Relaxed structures from a DFT study of B on In's site at the P core of the Lomer edge dislocation in InP (F-43m)

They can include metastable forms and reference structures, such as a clean host or a free molecule. Learned potentials proposed many of the starting structures, and made any amorphous part.

The defect in the dipole's cell (BIn279P280), relaxed in r2SCAN:
560
Lattice="20.6708 -20.9767 -2.0937 20.6722 20.9767 2.0832 0 0 16.707" pbc="T T T"
In 20.705 -18.77 -0.007
P 22.862 -17.265 -0.007
P 18.732 -17.214 -0.006
In 21.263 -12.773 -0.005
In 25.396 -12.803 -0.007
In 17.209 -12.646 -0.004
In 13.135 -12.447 -0.004
P 23.348 -11.26 -0.006
P 27.553 -11.346 -0.007
P 19.284 -11.2 -0.004
P 11.028 -11.091 -0.003
P 15.235 -11.096 -0.004
In 8.953 -6.919 -0.002
In 13.101 -6.908 -0.001
In 17.192 -6.821 -0.002
In 21.201 -6.731 -0.004
In 25.356 -6.729 -0.006
In 33.803 -6.654 -0.008
In 29.581 -6.648 -0.007
P 11.023 -5.537 -0.002
P 6.926 -5.447 -0.002
P 15.117 -5.419 0.002
P 19.128 -5.213 -0.001
P 23.237 -5.213 -0.003
P 27.414 -5.168 -0.006
P 35.975 -5.185 -0.009
P 31.693 -5.057 -0.007
In 9.638 -1.251 -0.002
In 12.381 -1.23 -0.004
In 5.723 -0.864 -0.002
In 1.569 -0.782 -0.001
In 16.33 -0.811 -0.013
In 20.48 -0.737 -0.011
In 24.682 -0.715 -0.011
In 34.426 -0.659 -0.009
In 38.703 -0.747 -0.01
In 28.951 -0.632 -0.012
P 20.233 -20.214 2.083
In 23.125 -15.787 2.082
In 19.005 -15.745 2.083
P 21.113 -14.251 2.083
P 25.282 -14.313 2.081
P 17.119 -14.083 2.084
In 19.297 -9.751 2.084
In 23.363 -9.756 2.082
In 27.548 -9.795 2.081
In 11.026 -9.687 2.086
In 15.222 -9.69 2.085
P 8.923 -8.325 2.087
P 13.126 -8.318 2.086
P 25.452 -8.251 2.082
P 17.274 -8.247 2.085
P 21.315 -8.213 2.083
P 29.622 -8.204 2.081
In 11.021 -4.133 2.09
In 7.049 -4.046 2.1
In 14.991 -3.991 2.087
In 18.901 -3.739 2.084
In 23.015 -3.721 2.083
In 27.258 -3.651 2.082
In 36.136 -3.684 2.09
In 31.693 -3.506 2.082
P 9.057 -2.599 2.093
P 12.967 -2.576 2.087
P 5.253 -2.294 2.09
P 16.797 -2.241 2.084
P 20.884 -2.19 2.084
P 25.045 -2.185 2.083
P 38.344 -2.218 2.082
P 29.356 -2.1 2.082
P 34.033 -2.128 2.084
In 8.503 1.998 2.085
In 13.537 2.011 2.084
In 4.213 2.173 2.086
In 17.843 2.208 2.083
In 22.014 2.237 2.083
In 37.287 2.247 2.078
In 26.088 2.272 2.082
In 29.917 2.763 2.08
In 33.47 2.752 2.079
P 11.021 3.207 2.085
P 6.46 3.606 2.086
P 15.583 3.616 2.084
P 19.863 3.751 2.083
P 23.977 3.801 2.083
P 27.811 4.077 2.081
P 35.578 4.066 2.079
P 31.699 4.471 2.08
In 8.942 8.01 2.086
In 13.097 8.009 2.085
In 17.315 8.173 2.084
In 21.455 8.196 2.083
In 25.513 8.331 2.082
In 29.592 8.533 2.081
P 11.02 9.607 2.086
P 15.158 9.627 2.085
P 19.369 9.706 2.083
P 23.433 9.766 2.081
P 27.488 9.878 2.082
In 25.522 14.13 2.081
In 17.36 14.229 2.084
In 21.514 14.227 2.082
P 19.478 15.742 2.083
P 23.588 15.738 2.082
In 20.705 -18.766 4.171
P 22.862 -17.262 4.171
P 18.73 -17.212 4.172
In 21.263 -12.773 4.171
In 25.398 -12.803 4.17
In 17.209 -12.646 4.173
In 13.133 -12.446 4.173
P 23.348 -11.261 4.17
P 27.556 -11.346 4.169
P 19.284 -11.2 4.173
P 11.024 -11.093 4.174
P 15.234 -11.096 4.173
In 8.941 -6.927 4.181
In 13.095 -6.911 4.174
In 17.189 -6.822 4.172
In 21.201 -6.731 4.17
In 25.358 -6.73 4.17
In 33.816 -6.66 4.173
In 29.587 -6.649 4.17
P 6.9 -5.475 4.19
P 11.013 -5.545 4.177
P 15.112 -5.422 4.17
P 19.127 -5.214 4.169
P 23.238 -5.215 4.169
P 27.418 -5.169 4.169
P 35.999 -5.208 4.181
P 31.701 -5.062 4.17
In 9.647 -1.237 4.175
In 12.388 -1.223 4.175
In 5.724 -0.856 4.176
In 1.57 -0.774 4.176
In 16.334 -0.81 4.182
In 20.482 -0.737 4.178
In 24.682 -0.714 4.176
In 34.424 -0.652 4.169
In 38.704 -0.741 4.168
In 28.951 -0.631 4.174
P 7.934 0.61 4.176
P 14.104 0.622 4.174
P 3.755 0.73 4.176
P 18.306 0.785 4.191
P 22.487 0.804 4.183
P 36.691 0.824 4.167
P 26.68 0.866 4.187
P 30.574 1.381 4.17
P 32.808 1.372 4.171
In 11.021 4.802 4.174
In 6.654 5.1 4.174
In 15.389 5.107 4.173
In 19.602 5.214 4.187
In 23.695 5.254 4.19
In 27.698 5.515 4.166
In 35.692 5.504 4.167
In 31.697 5.826 4.169
P 8.919 6.443 4.174
P 13.121 6.444 4.173
P 17.432 6.667 4.172
P 21.6 6.764 4.24
P 25.597 6.898 4.168
P 29.594 7.138 4.168
P 33.802 7.136 4.168
In 11.022 11.169 4.175
In 15.166 11.174 4.174
In 19.355 11.206 4.173
In 23.413 11.21 4.171
In 27.5 11.282 4.169
P 17.267 12.708 4.175
P 21.4 12.748 4.171
P 25.437 12.709 4.173
P 13.095 12.769 4.174
In 19.702 17.223 4.177
In 23.819 17.194 4.176
P 21.836 18.741 4.174
P 20.233 -20.213 6.26
In 23.126 -15.785 6.26
In 19.003 -15.743 6.261
P 21.112 -14.25 6.26
P 25.284 -14.312 6.259
P 17.116 -14.082 6.262
In 19.295 -9.751 6.261
In 23.365 -9.756 6.259
In 27.556 -9.795 6.258
In 11.014 -9.693 6.266
In 15.215 -9.691 6.262
P 8.904 -8.338 6.268
P 13.116 -8.323 6.262
P 25.456 -8.253 6.257
P 17.27 -8.248 6.26
P 21.315 -8.214 6.258
P 29.634 -8.207 6.258
In 11.019 -4.132 6.263
In 7.054 -4.036 6.264
In 14.983 -4.006 6.26
In 18.9 -3.752 6.259
In 23.017 -3.729 6.259
In 27.263 -3.657 6.258
In 36.137 -3.679 6.259
In 31.698 -3.509 6.257
P 9.061 -2.591 6.262
P 12.967 -2.578 6.262
P 5.254 -2.289 6.264
P 16.791 -2.265 6.259
P 20.884 -2.207 6.258
P 25.048 -2.197 6.258
P 38.346 -2.215 6.256
P 29.363 -2.108 6.257
P 34.034 -2.126 6.257
In 8.506 2.002 6.264
In 13.544 2.013 6.263
In 4.214 2.177 6.264
In 17.869 2.241 6.289
In 37.284 2.25 6.256
In 22.016 2.254 6.275
In 26.063 2.302 6.283
In 29.91 2.762 6.257
In 33.466 2.758 6.259
P 11.026 3.21 6.264
P 6.462 3.609 6.264
P 15.591 3.62 6.264
P 19.891 3.806 6.323
P 23.946 3.857 6.327
P 27.807 4.083 6.256
P 35.575 4.069 6.257
P 31.69 4.474 6.26
In 8.946 8.01 6.262
In 13.102 8.009 6.262
In 17.315 8.171 6.26
In 25.511 8.334 6.252
In 29.587 8.532 6.256
P 11.024 9.607 6.263
P 15.161 9.626 6.263
P 19.364 9.706 6.263
P 23.431 9.765 6.261
P 27.486 9.88 6.257
In 25.494 14.087 6.294
In 17.389 14.189 6.29
In 21.517 14.215 6.266
P 19.484 15.734 6.268
P 23.588 15.73 6.267
In 21.447 8.214 6.396
In 20.705 -18.766 8.349
P 22.862 -17.262 8.348
P 18.73 -17.212 8.349
In 21.262 -12.771 8.348
In 25.405 -12.802 8.347
In 17.198 -12.644 8.35
P 23.351 -11.261 8.347
P 27.57 -11.348 8.346
P 19.278 -11.201 8.349
P 15.216 -11.099 8.349
In 13.094 -6.914 8.349
In 17.188 -6.825 8.349
In 21.201 -6.735 8.348
In 25.36 -6.732 8.346
In 29.589 -6.651 8.345
In 33.817 -6.66 8.345
P 15.111 -5.427 8.349
P 19.126 -5.219 8.348
P 23.239 -5.219 8.347
P 27.42 -5.173 8.345
P 35.993 -5.2 8.344
P 31.703 -5.063 8.345
In 12.385 -1.227 8.349
In 16.322 -0.832 8.347
In 20.48 -0.755 8.349
In 24.686 -0.726 8.348
In 34.425 -0.652 8.345
In 38.705 -0.741 8.344
In 28.961 -0.639 8.346
P 14.102 0.617 8.35
P 22.488 0.78 8.347
P 26.689 0.849 8.347
P 36.691 0.825 8.344
P 30.573 1.381 8.346
P 32.808 1.372 8.346
In 27.686 5.512 8.346
In 35.687 5.507 8.346
In 31.687 5.832 8.348
P 17.437 6.666 8.346
P 25.595 6.91 8.343
P 29.579 7.14 8.346
P 33.794 7.138 8.345
In 23.818 17.202 8.349
P 21.837 18.749 8.348
In 13.107 -12.443 8.35
P 10.98 -11.106 8.35
In 8.945 -6.924 8.351
P 6.913 -5.46 8.351
P 11.015 -5.542 8.35
In 9.644 -1.239 8.351
In 5.724 -0.855 8.352
In 1.57 -0.772 8.353
P 7.934 0.611 8.352
P 3.755 0.731 8.353
P 18.296 0.751 8.35
In 11.027 4.806 8.352
In 6.658 5.103 8.353
In 15.394 5.106 8.352
In 19.65 5.305 8.432
In 23.627 5.359 8.435
P 8.926 6.445 8.352
P 13.133 6.446 8.351
In 19.442 11.102 8.412
In 23.345 11.106 8.413
In 11.04 11.167 8.353
In 15.2 11.164 8.361
In 27.478 11.271 8.355
P 17.337 12.641 8.383
P 25.375 12.639 8.383
P 21.408 12.738 8.358
P 13.12 12.758 8.354
In 19.705 17.228 8.351
P 21.563 7.012 8.729
P 20.233 -20.215 10.436
In 23.126 -15.786 10.436
In 19.002 -15.743 10.437
P 25.284 -14.312 10.435
P 21.112 -14.25 10.437
P 17.116 -14.081 10.438
In 19.295 -9.751 10.437
In 23.366 -9.757 10.435
In 27.556 -9.796 10.434
In 11.013 -9.694 10.434
In 15.215 -9.691 10.437
P 8.904 -8.338 10.434
P 13.115 -8.325 10.436
P 25.457 -8.253 10.434
P 17.27 -8.25 10.437
P 21.315 -8.215 10.436
P 29.634 -8.208 10.433
In 11.018 -4.133 10.438
In 7.053 -4.037 10.437
In 14.982 -4.007 10.438
In 18.897 -3.755 10.437
In 23.017 -3.732 10.436
In 27.264 -3.659 10.434
In 36.137 -3.679 10.43
In 31.699 -3.51 10.433
P 9.06 -2.592 10.439
P 12.966 -2.578 10.438
P 5.253 -2.289 10.439
P 16.789 -2.266 10.438
P 20.883 -2.212 10.437
P 25.049 -2.2 10.435
P 38.346 -2.215 10.431
P 29.364 -2.109 10.434
P 34.034 -2.126 10.432
In 8.504 2.001 10.44
In 13.536 2.009 10.438
In 4.214 2.177 10.441
In 17.834 2.193 10.437
In 22.017 2.222 10.437
In 37.285 2.249 10.432
In 26.091 2.272 10.436
In 29.914 2.764 10.434
In 33.468 2.757 10.434
P 11.024 3.209 10.439
P 6.462 3.609 10.441
P 15.584 3.612 10.438
P 19.862 3.72 10.437
P 23.971 3.797 10.436
P 27.808 4.08 10.435
P 35.576 4.069 10.433
P 31.693 4.474 10.434
In 8.97 8.012 10.44
In 13.164 8.012 10.439
In 17.475 8.154 10.437
B 21.491 8.229 10.437
In 25.381 8.32 10.435
In 29.521 8.531 10.435
P 19.758 9.434 10.436
P 23.094 9.492 10.434
P 11.065 9.602 10.439
P 15.272 9.604 10.438
P 27.387 9.856 10.435
In 25.512 14.109 10.435
In 17.381 14.206 10.437
In 21.52 14.225 10.437
P 19.484 15.74 10.437
P 23.593 15.737 10.435
P 21.561 7.009 12.143
In 19.648 5.302 12.442
In 23.628 5.358 12.438
In 20.704 -18.769 12.525
P 22.862 -17.264 12.524
P 18.73 -17.213 12.525
In 21.263 -12.772 12.525
In 25.397 -12.803 12.524
In 17.208 -12.645 12.527
In 13.133 -12.445 12.527
P 23.348 -11.26 12.524
P 27.556 -11.346 12.523
P 19.284 -11.199 12.527
P 11.024 -11.092 12.528
P 15.234 -11.095 12.527
In 8.94 -6.928 12.522
In 13.092 -6.915 12.524
In 17.188 -6.825 12.526
In 21.2 -6.734 12.525
In 25.359 -6.732 12.523
In 29.588 -6.651 12.521
In 33.817 -6.661 12.516
P 6.9 -5.475 12.512
P 11.012 -5.545 12.524
P 15.11 -5.427 12.527
P 19.125 -5.219 12.526
P 23.238 -5.219 12.525
P 27.419 -5.172 12.523
P 35.999 -5.209 12.508
P 31.703 -5.064 12.52
In 9.644 -1.239 12.528
In 12.384 -1.227 12.527
In 5.723 -0.856 12.528
In 1.569 -0.775 12.53
In 16.321 -0.832 12.529
In 20.48 -0.755 12.524
In 24.686 -0.726 12.524
In 34.424 -0.653 12.52
In 38.704 -0.742 12.519
In 28.961 -0.639 12.523
P 7.934 0.61 12.528
P 14.102 0.617 12.526
P 3.754 0.73 12.529
P 18.296 0.75 12.524
P 22.488 0.78 12.525
P 26.689 0.849 12.524
P 36.691 0.824 12.52
P 30.573 1.38 12.522
P 32.808 1.371 12.521
In 11.027 4.806 12.526
In 6.658 5.102 12.529
In 15.395 5.105 12.524
In 27.685 5.512 12.523
In 35.687 5.507 12.521
In 31.687 5.831 12.521
P 8.926 6.445 12.527
P 13.133 6.446 12.526
P 17.437 6.666 12.53
P 25.594 6.911 12.527
P 29.579 7.14 12.524
P 33.794 7.138 12.522
In 19.44 11.102 12.459
In 23.348 11.106 12.455
In 11.04 11.167 12.525
In 15.201 11.163 12.515
In 27.477 11.271 12.515
P 17.337 12.641 12.492
P 25.376 12.64 12.487
P 21.408 12.736 12.513
P 13.12 12.758 12.523
In 19.705 17.228 12.523
In 23.818 17.202 12.522
P 21.836 18.749 12.524
P 23.945 3.856 14.547
In 21.447 8.211 14.478
P 20.233 -20.219 14.613
In 23.125 -15.787 14.612
In 19.004 -15.745 14.613
P 21.113 -14.251 14.613
P 25.281 -14.313 14.612
P 17.119 -14.082 14.615
In 23.363 -9.756 14.613
In 27.548 -9.795 14.612
In 11.027 -9.686 14.616
In 15.221 -9.689 14.615
In 19.297 -9.75 14.615
P 8.922 -8.325 14.616
P 13.127 -8.316 14.617
P 25.452 -8.251 14.613
P 17.274 -8.246 14.617
P 21.314 -8.212 14.615
P 29.622 -8.203 14.611
In 11.018 -4.135 14.612
In 7.048 -4.046 14.602
In 14.982 -4.007 14.616
In 18.899 -3.752 14.615
In 23.016 -3.729 14.613
In 27.262 -3.657 14.611
In 36.137 -3.685 14.599
In 31.697 -3.509 14.608
P 9.055 -2.599 14.61
P 12.966 -2.58 14.614
P 5.252 -2.294 14.613
P 16.79 -2.266 14.617
P 20.883 -2.207 14.615
P 25.047 -2.197 14.613
P 38.344 -2.218 14.605
P 29.362 -2.108 14.611
P 34.034 -2.129 14.605
In 8.506 1.999 14.617
In 13.543 2.012 14.614
In 4.213 2.174 14.618
In 17.868 2.241 14.585
In 37.284 2.248 14.609
In 22.016 2.253 14.597
In 26.064 2.301 14.589
In 29.911 2.761 14.611
In 33.466 2.756 14.61
P 11.025 3.209 14.614
P 6.462 3.607 14.617
P 15.59 3.619 14.612
P 19.891 3.806 14.552
P 27.807 4.082 14.613
P 35.575 4.068 14.609
P 31.69 4.472 14.608
In 8.945 8.011 14.616
In 13.101 8.009 14.616
In 17.316 8.171 14.616
In 25.512 8.334 14.62
In 29.587 8.532 14.613
P 11.024 9.607 14.616
P 15.161 9.626 14.614
P 19.365 9.705 14.609
P 23.431 9.764 14.607
P 27.486 9.88 14.613
In 25.494 14.087 14.576
In 17.389 14.189 14.585
In 21.517 14.214 14.605
P 19.484 15.733 14.606
P 23.587 15.729 14.604
P 21.601 6.763 16.634
P 7.933 0.604 16.704
P 14.097 0.618 16.702
P 3.754 0.724 16.706
P 18.304 0.785 16.683
P 22.486 0.803 16.69
P 36.692 0.821 16.697
P 26.68 0.865 16.684
P 30.574 1.38 16.699
P 32.809 1.367 16.697
In 11.021 4.803 16.704
In 6.654 5.1 16.705
In 15.389 5.107 16.703
In 19.602 5.214 16.688
In 23.695 5.253 16.683
In 27.698 5.515 16.703
In 35.692 5.504 16.698
In 31.697 5.826 16.698
P 8.919 6.444 16.704
P 13.121 6.444 16.704
P 17.432 6.667 16.704
P 25.597 6.898 16.703
P 29.594 7.138 16.701
P 33.802 7.136 16.698
In 11.022 11.169 16.704
In 15.166 11.174 16.702
In 19.355 11.205 16.699
In 23.412 11.209 16.698
In 27.499 11.282 16.701
P 17.267 12.707 16.7
P 21.4 12.748 16.7
P 25.436 12.708 16.696
P 13.095 12.769 16.703
In 19.702 17.222 16.697
In 23.818 17.194 16.695
P 21.836 18.741 16.698
